Relaxed structures: amorphous Ge40Sb16S23Se21

A learned potential made each cell by melting and quenching, and DFT then relaxed it at 0 K.

A cell of the glass, with its volume free (40 Ge, 23 S, 16 Sb and 21 Se atoms), relaxed in r2SCAN+rVV10:
100
Lattice="13.7849 0 0 0 13.7849 0 0 0 13.7849" pbc="T T T"
Sb 4.046 11.024 0.151
Sb 11.817 13.139 0.211
Ge 4.625 1.733 0.304
S 6.596 0.396 0.441
Ge 1.827 3.829 0.501
Sb 9.526 8.312 0.509
Ge 2.447 13.384 0.777
Se 5.76 3.802 1.249
S 13.447 8.554 1.438
Se 9.565 5.947 1.584
Se 5.522 7.373 1.629
Ge 1.746 7.749 1.868
Ge 7.629 11.258 1.911
S 1.136 11.877 1.994
Se 9.587 2.357 2.138
S 3.401 0.985 2.277
Ge 7.615 1.025 2.262
Se 5.317 10.94 2.404
Ge 1.416 5.351 2.468
Se 8.893 9.459 2.84
Se 13.264 1.222 2.906
S 8.691 12.915 2.972
Sb 12.067 7.92 3.369
Ge 8.327 5.937 3.655
Ge 6.607 7.882 3.746
Se 2.677 8.889 3.727
S 6.179 1.827 3.798
Ge 0.485 13.025 3.781
Se 3.321 4.84 3.949
Ge 13.246 5.587 3.996
Ge 9.363 3.663 4.089
Se 12.236 11.667 4.345
Ge 4.193 7.223 4.684
Sb 4.907 13.086 4.91
Ge 12.608 2.072 5.044
Ge 11.538 4.258 5.196
Sb 13.429 9.475 5.374
Ge 6.767 10.033 5.433
Ge 2.225 13.53 5.55
Ge 7.85 12.441 5.64
Sb 7.622 2.437 5.715
Se 9.456 7.052 5.762
Ge 1.976 4.25 5.927
S 4.659 10.763 5.87
Se 6.429 4.736 6.048
S 0.528 5.944 6.003
Ge 1.024 1.905 6.097
Se 10.77 1.01 6.206
Sb 10.501 12.19 6.544
Sb 10.885 9.193 6.629
S 3.508 7.612 6.775
Ge 10.025 5.117 7.274
Se 1.709 12.051 7.434
Sb 5.363 0.455 7.648
Sb 7.252 8.862 7.832
S 3.112 4.332 7.882
S 7.26 12.716 7.984
Ge 5.216 7.104 8.192
S 0.556 1.958 8.339
Ge 5.567 4.532 8.342
S 11.894 5.998 8.352
Ge 3.86 12.236 8.638
Ge 9.404 0.326 8.814
S 8.465 2.492 8.811
Ge 13.309 13.526 8.761
Ge 2.862 2.141 9.031
Ge 11.444 8.153 9.021
Ge 5.329 10.201 9.116
Sb 0.384 8.7 9.33
S 8.756 5.896 9.44
S 4.289 8.345 9.926
Se 11.561 1.276 10.132
Se 0.756 6.227 10.222
Ge 9.174 8.056 10.235
Ge 10.74 4.911 10.404
Se 10.987 11.324 10.461
S 6.675 11.108 10.71
Se 3.278 13.17 10.804
Ge 3.18 5.366 10.903
Ge 0.876 12.891 10.857
Ge 8.031 2.275 10.975
S 2.344 3.129 11.139
S 8.423 0.041 11.201
S 5.903 2.792 11.395
Ge 13.655 3.123 11.357
Ge 10.693 13.43 11.607
Sb 0.835 10.311 11.749
Se 6.366 6.367 11.936
Se 11.132 6.81 12.019
Ge 13.66 6.727 12.541
Se 9.061 3.622 12.617
Ge 6.305 10.252 12.709
Sb 11.968 10.446 12.767
Sb 0.352 0.705 12.956
Ge 6.725 4.24 12.96
S 3.161 5.521 13.249
S 13.491 4.426 13.346
Sb 2.85 8.147 13.269
Ge 6.924 7.975 13.589
S 8.197 11.237 13.552

A cell of the glass, with its volume free (40 Ge, 23 S, 16 Sb and 21 Se atoms), relaxed in r2SCAN+rVV10:
100
Lattice="13.8925 0 0 0 13.8925 0 0 0 13.8925" pbc="T T T"
Sb 12.793 12.598 0.074
Se 3.423 11.22 0.523
Ge 11.979 1.161 0.714
Ge 3.492 8.836 0.943
Ge 6.28 11.977 0.94
Se 0.141 5.161 0.976
Ge 8.379 2.495 1.149
S 10.021 4.266 1.115
Sb 7.763 7.462 1.126
Sb 9.142 12.473 1.223
Se 13.637 9.014 1.441
Ge 12.549 6.902 1.474
Se 4.307 5.387 1.565
Se 9.478 9.339 1.625
Se 5.523 0.38 1.784
S 9.996 0.882 1.912
Se 0.735 12.612 2.01
Ge 1.725 1.606 2.121
Ge 5.629 8.771 2.165
Ge 1.764 7.959 2.585
Sb 13.12 2.266 2.843
Ge 2.929 3.786 2.855
S 6.134 10.802 2.958
Ge 9.943 5.098 3.158
Ge 3.407 0.223 3.534
Se 7.863 6.208 3.455
S 11.569 6.611 3.481
Ge 13.389 13.627 3.814
Se 4.865 7.59 4.112
Ge 9.493 9.774 4.056
Se 2.066 10.131 4.099
S 4.287 2.42 4.313
S 11.782 9.952 4.404
Sb 8.996 12.459 4.403
S 2.303 5.194 4.533
Ge 11.606 12.186 4.71
Se 10.023 3.482 4.912
Ge 7.773 8.258 5.225
Se 5.874 13.17 5.301
Ge 3.981 9.406 5.354
Ge 1.065 8.299 5.812
Sb 1.393 13.668 5.786
Sb 0.434 2.448 5.979
S 6.566 4.666 6.067
Sb 3.049 3.572 6.235
Ge 5.261 11.24 6.508
Ge 8.79 4.68 6.578
S 11.135 0.883 6.947
S 3.107 8.19 7.001
Ge 8.673 11.908 7.043
Ge 12.112 12.675 7.068
Sb 6.273 1.135 7.173
Sb 9.322 7.205 7.241
S 7.193 10.163 7.18
S 0.144 9.986 7.337
Ge 11.898 8.958 7.355
Se 1.099 5.814 7.915
Sb 12.996 4.146 8.045
Ge 0.522 12.298 8.034
Ge 3.796 0.261 8.059
Sb 5.619 5.13 8.234
Se 10.639 11.049 8.264
S 4.238 11.845 8.382
Ge 7.932 13.615 8.674
Ge 9.902 1.194 8.82
Ge 9.027 3.52 8.763
S 7.289 6.959 8.778
Se 6.792 3.223 9.602
Sb 0.918 7.935 9.578
Sb 0.165 0.837 9.797
Se 12.28 8.03 9.793
Se 10.219 5.046 10.136
S 13.824 3.288 10.173
S 3.835 0.842 10.316
Sb 6.988 9.873 10.506
Ge 11.527 0.838 10.613
Se 9.347 8.878 10.787
S 3.639 9.476 10.94
Ge 7.317 12.586 10.866
Ge 8.309 6.535 11.005
S 1.394 11.827 11.386
Se 4.68 6.111 11.643
S 10.914 12.78 11.585
Ge 5.046 13.328 11.561
Ge 3.479 11.443 12.034
S 0.96 7.371 12.111
Ge 0.688 13.808 12.303
Sb 11.343 2.73 12.48
Se 2.121 3.546 12.487
Ge 13.301 5.499 12.481
Ge 4.441 8.269 12.65
Ge 13.038 8.931 12.568
Ge 8.956 13.39 12.589
S 8.97 1.894 12.665
S 6.478 9.273 12.889
S 5.729 2.901 13
Ge 4.151 4.454 13.293
Se 11.347 7.083 13.293
Ge 4.677 0.965 13.502
Ge 2.235 1.425 13.611

A cell of the glass, with its volume free (40 Ge, 23 S, 16 Sb and 21 Se atoms), relaxed in r2SCAN+rVV10:
100
Lattice="13.7387 0 0 0 13.7387 0 0 0 13.7387" pbc="T T T"
S 3.501 2.688 0.445
Ge 12.334 9.255 0.438
Se 10.565 10.94 0.444
S 0.389 10.759 0.638
Ge 13.115 13.1 0.622
Ge 5.886 3.17 0.881
S 1.5 5.243 1.239
Sb 9.94 6.523 1.25
Se 2.919 8.121 1.328
Ge 7.564 0.371 1.422
Ge 4.894 9.351 1.474
S 4.585 11.617 1.583
Sb 9.189 2.47 1.797
S 1.862 0.166 2.036
Ge 8.417 8.684 2.011
Ge 3.192 4.147 2.172
S 5.237 4.953 2.306
Se 12.617 7.8 2.397
S 8.235 12.241 2.391
S 5.676 1.162 2.494
Sb 12.881 2.766 2.571
Ge 2.757 12.025 2.957
Sb 11.023 0.638 3.107
Sb 0.95 10.035 3.086
Se 6.304 8.49 3.176
Se 9.687 9.824 3.703
Ge 0.918 1.207 3.863
Sb 9.598 5.525 3.948
Se 12.789 11.67 3.931
Ge 6.984 2.34 4.137
Sb 6.463 12.324 4.235
Se 2.511 3.244 4.273
Ge 11.968 4.338 4.541
Sb 11.16 7.903 4.64
Se 3.284 6.805 4.968
S 13.479 5.897 5.099
Se 3.519 12.703 5.126
Ge 4.822 3.124 5.242
Ge 13.605 13.276 5.571
Se 7.428 0.492 5.677
Sb 11.014 0.484 6.029
S 1.284 9.875 6.134
Sb 7.409 10.218 6.075
Ge 4.715 5.43 6.264
Se 6.724 6.736 6.499
Ge 11.882 2.967 6.604
Ge 3.207 8.582 6.705
Ge 1.088 4.949 6.868
Ge 1.793 12.166 6.89
Se 4.119 1.701 7.042
S 0.328 2.722 6.967
Ge 12.917 9.198 7.198
S 8.837 11.824 7.197
Sb 4.88 10.64 7.624
S 7.488 3.23 7.7
S 9.88 6.17 7.763
Ge 7.804 5.405 8.141
Se 12.508 11.432 8.159
Ge 5.337 3.06 8.53
Ge 11.295 4.556 8.542
Se 4.189 5.121 8.591
S 2.476 7.604 8.642
S 13.37 5.552 8.81
Ge 9.951 10.538 8.756
Ge 0.286 7.849 9.132
Se 5.335 12.836 9.312
Ge 2.796 13.402 9.445
S 7.97 8.921 9.528
Se 9.228 0.662 9.567
Sb 5.483 8.818 9.823
Se 2.027 11.005 10.021
Se 13.374 0.31 10.216
S 7.038 5.531 10.364
Ge 13.29 11.603 10.53
Ge 9.592 12.296 10.648
Se 5.106 2.171 10.659
Ge 10.527 4.191 10.882
S 11.146 8.749 10.87
Ge 5.483 11.177 11.089
Ge 8.972 2.297 11.311
Sb 0.744 3.2 11.39
Se 0.691 7.898 11.52
Ge 9.021 8.436 11.508
Ge 8.939 5.984 11.613
Ge 6.743 3.528 11.873
Se 3.046 0.06 12.117
Ge 7.608 11.873 12.151
S 4.044 5.758 12.262
Ge 0.658 0.678 12.405
Ge 12.207 7.364 12.432
Sb 3.147 11.182 12.421
Ge 11.461 12.46 12.395
Ge 3.5 8.019 12.569
Sb 12.203 4.057 12.969
Ge 2.422 4.466 13.026
S 6.833 0.081 13.064
Sb 10.663 1.486 13.212
S 5.855 8.855 13.272
Ge 8.27 9.878 13.51
S 8.063 5.484 13.653

A cell of the glass, with its volume free (40 Ge, 23 S, 16 Sb and 21 Se atoms), relaxed in r2SCAN+rVV10:
100
Lattice="13.8422 0 0 0 13.8422 0 0 0 13.8422" pbc="T T T"
S 7.041 2.277 0.196
S 11.962 1.703 0.383
Ge 13.523 5.547 0.365
Ge 7.955 4.288 0.541
S 7.008 7.73 0.975
Se 12.838 11.67 1.034
Se 3.47 6.162 1.109
Ge 6.693 10.24 1.187
Ge 5.789 5.612 1.546
Ge 4.447 13.801 1.518
Ge 12.503 0.085 1.833
Ge 8.304 1.284 1.825
Se 3.699 2.295 1.95
Sb 10.613 7.589 2.051
Ge 0.61 8.547 2.239
Se 4.432 10.023 2.324
Ge 2.991 8.041 2.456
Se 13.774 4.867 2.609
Sb 10.177 3.17 2.694
Ge 0.654 10.985 2.696
Sb 10.082 11.363 2.749
Ge 2.929 12.035 2.79
Se 0.556 0.891 2.924
Se 6.341 13.39 3.125
Se 9.296 5.751 3.35
S 10.823 13.688 3.316
Ge 12.877 6.95 3.377
S 7.932 2.829 3.836
Sb 5.947 6.224 4.272
Sb 7.175 8.834 4.531
Se 11.669 10.078 4.544
Ge 3.727 7.557 4.703
S 8.532 11.55 4.77
Ge 13.529 11.651 4.881
Ge 13.318 0.387 5.104
Ge 5.25 13.537 5.331
S 2.149 6.099 5.382
S 4.571 1.891 5.482
Sb 3.272 11.726 5.529
Ge 9.946 5.986 5.725
Ge 12.396 6.362 5.748
Ge 1.971 2.564 5.77
Ge 8.539 1.938 5.936
Ge 11.692 2.275 6.19
Ge 10.176 11.052 6.239
Sb 4.918 9.384 6.276
S 1.403 0.416 6.35
Se 13.298 4.242 6.459
Ge 8.535 7.79 6.625
S 10.942 13.091 6.556
Ge 6.295 2.831 6.718
Ge 5.708 5.225 6.718
Sb 0.868 10.062 6.703
S 9.445 4.095 6.925
Se 6.867 13.146 7.093
Ge 3.316 5.519 7.215
Sb 12.779 8.093 7.771
Se 2.502 3.477 8.214
Sb 10.155 9.254 8.182
S 12.322 1.629 8.381
Sb 6.797 6.938 8.454
Ge 12.048 13.247 8.525
S 3.471 0.198 8.621
S 2.755 7.014 8.76
Ge 0.31 11.754 8.759
S 6.003 2.521 8.929
Ge 5.674 0.301 8.956
Sb 8.418 4.715 9.361
Sb 11.078 5.778 9.545
Sb 1.043 5.325 9.566
Se 4.014 10.578 9.688
S 10.319 12.321 9.676
Ge 2.49 12.443 9.88
Se 13.419 10.131 10.416
Se 6.798 13.389 10.841
Se 9.908 2.097 11.141
S 13.686 3.005 11.206
Ge 11.599 11.41 11.294
Ge 11.541 3.864 11.463
S 2.358 5.385 11.61
Se 8.669 8.8 11.56
Se 4.179 2.318 11.838
Sb 10.984 7.537 11.827
S 4.802 7.873 11.825
S 12.731 13.296 11.772
Se 7.053 5.218 12.014
Ge 4.422 10.069 11.981
Ge 2.971 12.892 12.257
Ge 5.202 0.205 12.619
Ge 10.944 0.532 12.567
Ge 6.867 7.488 12.574
Ge 1.072 4.013 12.838
S 6.291 10.936 12.881
S 2.649 10.79 13.128
Ge 10.224 10.507 13.243
S 1.568 0.25 13.542
Se 9.321 12.852 13.499
Ge 2.662 2.233 13.629
Sb 10.897 5.325 13.756
Se 0.208 7.888 13.801

A cell of the glass, with its volume free (40 Ge, 23 S, 16 Sb and 21 Se atoms), relaxed in r2SCAN+rVV10:
100
Lattice="13.8198 0 0 0 13.8198 0 0 0 13.8198" pbc="T T T"
Sb 7.291 3.629 0.009
S 5.14 10.661 0.248
Sb 8.232 11.253 0.166
Se 9.234 8.231 0.26
Ge 0.781 11.886 0.604
Ge 12.129 11.705 0.832
Ge 4.283 8.614 0.907
S 3.678 5.466 0.97
Sb 1 0.65 1.058
Se 7.427 13.629 1.124
Ge 3.606 0.243 1.341
Sb 0.675 4.81 1.45
Sb 10.526 4.572 1.822
Se 11.267 13.717 1.807
Ge 4.049 11.684 1.977
S 12.188 8.108 2.11
Sb 4.773 2.451 2.292
Se 12.693 3.279 2.419
Sb 1.854 10.236 2.401
Ge 11.507 10.234 2.695
Ge 9.036 10.576 2.687
Ge 4.759 6.642 2.751
Se 6.92 4.914 3.051
Ge 2.378 3.477 3.159
Ge 6.879 13.079 3.386
Se 7.598 8.837 3.52
Sb 8.452 2.621 3.558
Ge 11.161 6.529 3.551
Ge 0.81 0.227 3.695
S 5.37 11.419 3.751
Ge 12.219 13.577 3.983
S 8.757 12.207 4.225
Ge 2.851 5.685 4.281
Sb 5.976 1.385 4.702
S 1.395 2.154 4.69
Ge 8.997 7.299 4.651
Se 1.128 7.411 4.659
Sb 1.486 11.661 4.857
Se 10.995 1.575 5.04
Sb 12.411 11.124 5.069
Ge 12.926 6.421 5.439
Sb 6.889 5.828 5.578
Ge 8.463 3.684 5.964
S 3.665 0.048 6.217
S 9.964 8.737 6.314
S 13.436 4.443 6.369
S 10.363 4.638 6.725
Ge 3.348 5.398 6.677
S 4.71 3.608 7.116
Ge 10.184 0.861 7.193
Ge 13.603 1.077 7.243
Se 6.707 10.137 7.164
Se 4.296 7.462 7.345
Ge 11.904 7.812 7.305
Se 9.796 12.376 7.335
S 8.205 1.964 7.459
Ge 3.523 1.677 7.596
Ge 1.28 4.766 7.837
Ge 8.466 8.895 8.056
Se 13.01 9.688 8.056
S 0.422 12.963 8.258
Se 7.586 6.669 8.461
S 11.69 1.633 8.712
Se 1.465 2.539 8.703
Ge 9.67 5.477 8.666
Ge 2.536 8.712 8.731
Se 3.525 11.034 8.752
Ge 11.286 11.368 9.094
Sb 6.854 13.418 9.155
S 11.305 6.83 9.255
Ge 4.467 0.673 9.607
S 0.632 6.027 9.601
Sb 5.942 10.718 9.612
Se 9.479 9.853 9.946
Se 9.341 3.858 10.372
Ge 13.521 13.069 10.426
Ge 11.102 0.112 10.657
S 5.007 2.599 10.699
Sb 4.314 5.564 10.743
Se 4.078 8.182 10.809
S 0.178 10.897 10.988
Ge 3.076 13.227 11.309
S 7.708 0.245 11.397
S 1.188 0.617 11.494
Sb 12.178 3.794 11.458
Ge 1.768 5.61 11.529
Ge 7.886 7.805 12.02
Ge 6.208 1.637 12.302
Ge 8.83 5.379 12.274
Ge 1.938 11.157 12.333
Se 11.418 1.668 12.627
S 0.954 7.388 12.631
Ge 2.742 8.784 12.748
Se 0.924 3.713 12.794
Se 10.638 11.668 12.809
S 4.571 0.038 13.048
Ge 11.147 5.6 13.228
Ge 5.318 5.37 13.26
Ge 11.605 8.135 13.486
S 6.199 7.379 13.749

A cell of the glass, with its volume free (40 Ge, 23 S, 16 Sb and 21 Se atoms), relaxed in r2SCAN+rVV10:
100
Lattice="13.8474 0 0 0 13.8474 0 0 0 13.8474" pbc="T T T"
Ge 9.843 1.746 0.015
Sb 2.167 2.623 0.234
Se 6.978 9.809 0.629
Se 4.478 3.762 0.848
S 10.247 8.115 0.966
Ge 3.094 10.198 0.97
S 10.889 11.658 1.017
Ge 6.646 12.275 1.066
Ge 12.701 4.919 1.234
S 2.699 12.428 1.194
Sb 7.741 2.421 1.404
Sb 6.5 5.799 1.351
Ge 13.491 9.292 1.656
Ge 13.025 11.747 1.757
S 4.529 7.134 1.989
Ge 12.075 7.328 2
Ge 5.146 9.298 1.978
Se 1.772 8.898 2.522
Se 1.386 2.032 2.624
Se 9.876 4.226 3.028
Se 8.093 12.305 3.049
S 5.13 0.793 3.131
S 11.058 0.888 3.067
Ge 13.671 3.743 3.213
S 8.166 7.647 3.152
Sb 7.53 0.829 3.838
Ge 12.557 13.103 3.857
Ge 3.886 4.266 4.031
Ge 11.602 2.826 4.062
S 5.33 9.854 4.138
Ge 9.621 6.284 4.237
S 11.572 7.332 4.205
Se 6.397 4.449 4.417
S 0.57 5.03 4.871
Ge 6.75 8.268 4.889
Sb 10.725 11.48 4.98
Ge 4.263 0.496 5.172
Sb 2.456 12.384 5.461
Sb 0.325 0.489 5.625
Se 3.559 6.23 5.575
S 3.364 2.488 5.757
Se 12.867 10.096 5.771
Ge 5.903 6.205 6.024
S 9.037 5.951 6.341
Se 8.001 9.685 6.337
Se 6.232 13.467 6.283
Se 11.482 2.931 6.393
Ge 13.338 4.453 6.838
S 10.566 12.976 6.89
Ge 9.396 8.008 7.295
Ge 11.837 8.333 7.368
Ge 4.71 3.448 7.506
S 4.9 10.643 7.722
Ge 12.606 13.667 7.785
Se 8.236 2.659 7.914
Ge 13.275 11.222 7.946
S 0.735 3.038 8.118
Ge 2.968 11.771 8.062
Ge 6.679 0.939 8.235
Sb 2.146 6.868 8.174
S 1.406 10.129 8.278
Ge 12.23 6.085 8.449
Ge 2.585 4.267 8.58
Sb 6.369 5.737 8.79
S 4.766 1.678 9.01
Se 11.706 9.921 9.228
Ge 10.019 1.547 9.274
Ge 8.333 7.549 9.496
Ge 5.337 9.508 9.608
Se 7.515 12.977 9.556
S 11.122 3.644 9.652
Ge 4.333 7.235 9.726
S 7.525 9.549 10.159
Sb 0.163 6.982 10.29
Sb 3.038 12.894 10.57
Sb 13.431 0.522 10.987
Se 2.735 3.711 10.962
Sb 10.429 6.733 11.027
Se 11.319 12.843 11.192
Ge 12.472 3.046 11.332
Ge 0.557 4.611 11.334
Sb 0.958 11.044 11.45
Se 4.736 11.059 11.479
Ge 7.072 4.512 11.565
Ge 7.431 0.156 11.658
S 8.834 1.918 11.674
Ge 3.612 6.837 12.113
S 5.42 0.782 12.366
Ge 2.974 9.458 12.404
Se 6.126 6.665 12.649
Sb 10.969 9.112 12.657
S 8.329 12.369 12.953
Se 13.518 8.642 13.146
Ge 6.143 2.794 13.201
Sb 9.125 5.381 13.175
Ge 11.237 3.72 13.386
Ge 10.443 13.252 13.376
S 13.751 0.629 13.484
Se 0.995 5.041 13.808
Ge 0.775 12.373 13.813
